Relaxed point defects in GaSe (P63/mmc)

Each is one defect in a periodic cell, named by the atoms that it adds and removes. Nearby atoms may have rearranged, and its site needn't be the most stable one. Unless it was free, the lattice is the bulk crystal's, which may come from another functional.

One interstitial P atom (Ga28PSe28, charge -3), relaxed in r2SCAN+rVV10:
57
Lattice="7.5076 6.5018 0 -1.8769 9.7527 0 0 0 16.1148" pbc="T T T"
Se 0.003 11.194 1.083
Se 2.037 7.475 1.432
Se 5.515 13.996 1.455
Se -0.003 4.321 1.838
Se 3.743 4.34 1.811
Se 3.688 10.824 1.809
Se 5.747 7.603 1.874
Ga 0.033 8.834 1.958
Ga 5.675 5.368 2.874
Ga 1.802 5.502 2.934
Ga 3.69 8.632 2.877
Ga 5.663 11.983 2.914
Ga 1.67 11.755 2.956
Ga 0.318 1.847 3.06
P 0.048 9.719 3.99
Ga -0.007 7.61 4.897
Ga 5.757 5.457 5.314
Ga 3.617 8.668 5.317
Ga 5.614 12.056 5.344
Ga 0.125 2.299 5.446
Ga 1.891 5.506 5.385
Ga 1.759 12.016 5.4
Se 5.642 7.675 6.378
Se 3.699 10.847 6.414
Se -0.037 4.478 6.538
Se 3.864 4.458 6.498
Se 5.566 14.115 6.644
Se 1.928 7.583 6.652
Se 0.01 11.154 6.808
Se 5.605 5.466 9.648
Se 3.723 8.702 9.637
Se -0.037 2.196 9.679
Se 1.863 5.429 9.678
Se -0.026 8.697 9.691
Se 1.881 11.954 9.666
Se 5.61 11.957 9.657
Ga -0.026 4.365 10.823
Ga 3.763 4.366 10.828
Ga 1.878 7.604 10.816
Ga 5.585 7.627 10.828
Ga -0.001 10.884 10.814
Ga 3.765 10.855 10.824
Ga 5.591 14.125 10.82
Ga -0.023 4.374 13.247
Ga 5.577 7.634 13.248
Ga -0.008 10.907 13.249
Ga 3.76 10.871 13.247
Ga 3.754 4.385 13.255
Ga 1.89 7.603 13.25
Ga 5.585 14.12 13.255
Se -0.049 2.205 14.402
Se 1.852 5.441 14.425
Se 5.603 5.474 14.443
Se -0.02 8.704 14.365
Se 3.721 8.718 14.448
Se 1.879 11.964 14.41
Se 5.612 11.952 14.432

One interstitial P atom (Ga28PSe28, charge -1), loosely relaxed in r2SCAN+rVV10:
57
Lattice="7.5076 6.5018 0 -1.8769 9.7527 0 0 0 16.1148" pbc="T T T"
Se 1.323 1.319 0.352
Se 0.063 4.293 1.844
Se 3.837 4.295 1.794
Se 1.942 7.553 1.801
Se 5.722 7.602 1.841
Se 3.837 10.81 1.79
Se 5.709 14.082 1.807
P 0.072 10.81 2.409
Ga 1.943 5.381 2.949
Ga 5.686 5.416 2.947
Ga 0.075 8.574 3.038
Ga 3.811 8.641 2.966
Ga 2.02 11.917 3.014
Ga 5.692 11.914 2.96
Ga 0.026 2.183 3.126
Ga 1.918 5.406 5.387
Ga 5.666 5.431 5.385
Ga 0.024 8.589 5.441
Ga 3.769 8.665 5.401
Ga 1.976 11.937 5.42
Ga 5.653 11.929 5.397
Ga -0.045 2.216 5.511
Se 0.053 10.826 6.513
Se 3.804 4.346 6.565
Se 0.041 4.4 6.613
Se 1.932 7.557 6.588
Se 5.619 7.563 6.617
Se 3.821 10.814 6.591
Se 5.626 14.078 6.592
Se 1.871 5.416 9.634
Se 5.586 5.389 9.642
Se 3.693 8.681 9.618
Se 5.578 11.93 9.636
Se -0.045 2.161 9.708
Se -0.046 8.658 9.666
Se 1.84 11.914 9.668
Ga 3.726 4.327 10.832
Ga -0.026 4.382 10.77
Ga 1.858 7.572 10.805
Ga 5.541 7.557 10.767
Ga -0.011 10.818 10.835
Ga 3.735 10.823 10.812
Ga 5.588 14.082 10.822
Ga -0.041 4.44 13.175
Ga 1.841 7.552 13.226
Ga 5.479 7.554 13.169
Ga 3.742 10.846 13.235
Ga 5.578 14.088 13.246
Ga 3.744 4.347 13.257
Ga -0.009 10.825 13.251
Se -0.137 2.218 14.134
Se 1.837 5.4 14.419
Se 5.59 5.45 14.429
Se -0.036 8.627 14.365
Se 3.683 8.671 14.405
Se 1.874 11.93 14.385
Se 5.594 11.933 14.421

One interstitial P atom (Ga28PSe28, charge +1), relaxed in r2SCAN+rVV10:
57
Lattice="7.5076 6.5018 0 -1.8769 9.7527 0 0 0 16.1148" pbc="T T T"
Se 0.245 10.883 1.081
Se 5.493 7.481 1.467
Se 3.713 4.288 1.587
Se 5.569 14.022 1.578
Se -0.002 4.258 1.682
Se 3.756 10.851 1.662
Se 1.854 7.582 1.809
Ga 0.112 1.89 2.225
Ga -0.115 8.883 2.38
Ga 1.891 5.324 2.823
Ga 5.571 5.387 2.81
Ga 3.823 8.695 2.813
Ga 1.784 11.884 2.77
Ga 5.631 11.889 2.819
P 0.372 0.356 4.027
Ga 1.887 5.328 5.227
Ga 5.578 5.396 5.239
Ga 3.826 8.692 5.238
Ga 5.641 11.892 5.232
Ga 1.786 11.886 5.278
Ga -0.113 8.884 5.669
Ga 0.116 1.89 5.83
Se 1.856 7.585 6.244
Se 0.002 4.255 6.375
Se 3.762 10.851 6.38
Se 3.713 4.292 6.456
Se 5.57 14.026 6.471
Se 5.497 7.484 6.588
Se 0.25 10.883 6.97
Se -0.026 2.2 9.733
Se 1.858 5.444 9.675
Se 5.621 5.44 9.698
Se -0.029 8.671 9.731
Se 3.726 8.687 9.694
Se 5.621 11.935 9.68
Se 1.889 11.963 9.788
Ga -0.004 4.383 10.866
Ga 3.743 4.404 10.874
Ga 1.872 7.592 10.866
Ga 5.607 7.6 10.867
Ga 3.785 10.84 10.873
Ga -0.011 10.851 10.872
Ga 5.603 14.083 10.87
Ga -0.003 4.38 13.302
Ga 3.744 4.393 13.292
Ga 1.87 7.595 13.3
Ga 5.605 7.604 13.3
Ga 3.781 10.84 13.292
Ga -0.011 10.855 13.292
Ga 5.606 14.082 13.298
Se -0.025 2.198 14.435
Se -0.029 8.678 14.434
Se 1.888 11.956 14.387
Se 1.862 5.444 14.485
Se 5.62 5.44 14.461
Se 3.723 8.689 14.472
Se 5.619 11.932 14.484

One interstitial P atom (Ga28PSe28, charge -2, atomic moments summing to 0.5 μB), loosely relaxed in r2SCAN+rVV10:
57
Lattice="7.5076 6.5018 0 -1.8769 9.7527 0 0 0 16.1148" pbc="T T T"
Se 0.021 11.156 1.141
Se 2.047 7.481 1.389
Se 5.533 13.996 1.414
Se 0.02 4.332 1.794
Se 3.779 4.374 1.758
Se 5.747 7.617 1.823
Se 3.722 10.843 1.796
Ga 0.044 8.778 1.982
Ga 5.722 5.391 2.833
Ga 3.692 8.63 2.834
Ga 1.852 5.501 2.866
Ga 1.713 11.838 2.88
Ga 5.679 11.993 2.869
Ga 0.279 1.929 3.008
P 0.075 9.674 4.001
Ga 5.731 5.443 5.272
Ga 1.876 5.506 5.326
Ga -0.023 7.839 5.257
Ga 3.623 8.643 5.267
Ga 1.705 11.943 5.331
Ga 5.602 12.023 5.31
Ga 0.133 2.257 5.418
Se 5.644 7.653 6.346
Se 3.684 10.829 6.334
Se 3.82 4.412 6.402
Se -0.032 4.461 6.485
Se 1.977 7.543 6.691
Se 5.485 14.058 6.685
Se -0.002 11.139 6.813
Se -0.046 2.203 9.685
Se 1.854 5.435 9.694
Se 5.601 5.473 9.684
Se -0.027 8.7 9.71
Se 3.723 8.712 9.675
Se 5.606 11.949 9.69
Se 1.873 11.966 9.68
Ga -0.023 4.362 10.848
Ga 3.75 4.372 10.848
Ga 1.871 7.606 10.844
Ga -0.011 10.892 10.823
Ga 3.742 10.87 10.848
Ga 5.594 14.123 10.846
Ga 5.593 7.636 10.852
Ga -0.025 4.372 13.271
Ga 3.747 4.379 13.275
Ga 1.881 7.603 13.276
Ga 5.594 7.626 13.273
Ga -0.012 10.906 13.259
Ga 3.754 10.864 13.269
Ga 5.585 14.118 13.279
Se -0.043 2.206 14.424
Se 1.849 5.439 14.441
Se -0.026 8.711 14.387
Se 1.878 11.962 14.422
Se 5.607 11.951 14.448
Se 5.597 5.468 14.458
Se 3.728 8.71 14.456

One interstitial P atom (Ga28PSe28, atomic moments summing to 0.6 μB), relaxed in r2SCAN+rVV10:
57
Lattice="7.5076 6.5018 0 -1.8769 9.7527 0 0 0 16.1148" pbc="T T T"
Se 1.395 1.267 0.414
Se 0.057 4.304 1.808
Se 3.823 4.303 1.764
Se 1.913 7.561 1.791
Se 5.681 7.59 1.812
Se 3.811 10.819 1.779
Se 5.689 14.076 1.779
P 0.102 10.782 2.478
Ga 1.942 5.387 2.941
Ga 5.676 5.405 2.941
Ga 5.675 11.911 2.944
Ga 3.776 8.655 2.953
Ga 2.045 11.974 3.037
Ga -0.031 2.198 3.075
Ga 0.031 8.51 3.065
Ga 1.937 5.403 5.378
Ga 5.675 5.41 5.38
Ga 3.781 8.658 5.388
Ga 2.014 11.944 5.441
Ga 5.669 11.908 5.385
Ga 0.009 2.184 5.489
Ga 0.043 8.555 5.463
Se 0.081 10.809 6.488
Se 0.064 4.367 6.575
Se 3.813 4.35 6.572
Se 1.961 7.542 6.589
Se 5.654 7.56 6.572
Se 3.846 10.795 6.589
Se 5.637 14.051 6.585
Se 1.854 5.426 9.648
Se 3.696 8.683 9.64
Se -0.06 2.18 9.686
Se 5.584 5.406 9.656
Se -0.049 8.657 9.669
Se 1.844 11.927 9.669
Se 5.579 11.936 9.652
Ga 3.719 4.34 10.831
Ga -0.031 4.377 10.788
Ga 1.853 7.583 10.814
Ga 5.556 7.571 10.786
Ga -0.03 10.835 10.788
Ga 3.733 10.831 10.816
Ga 5.584 14.09 10.831
Ga -0.045 4.441 13.197
Ga 1.858 7.575 13.241
Ga 5.492 7.556 13.194
Ga -0.023 10.842 13.196
Ga 3.738 10.839 13.24
Ga 3.718 4.369 13.26
Ga 5.552 14.097 13.259
Se -0.126 2.218 14.186
Se 1.825 5.425 14.437
Se 5.572 5.448 14.45
Se -0.043 8.66 14.357
Se 3.693 8.681 14.427
Se 1.852 11.933 14.366
Se 5.581 11.939 14.43
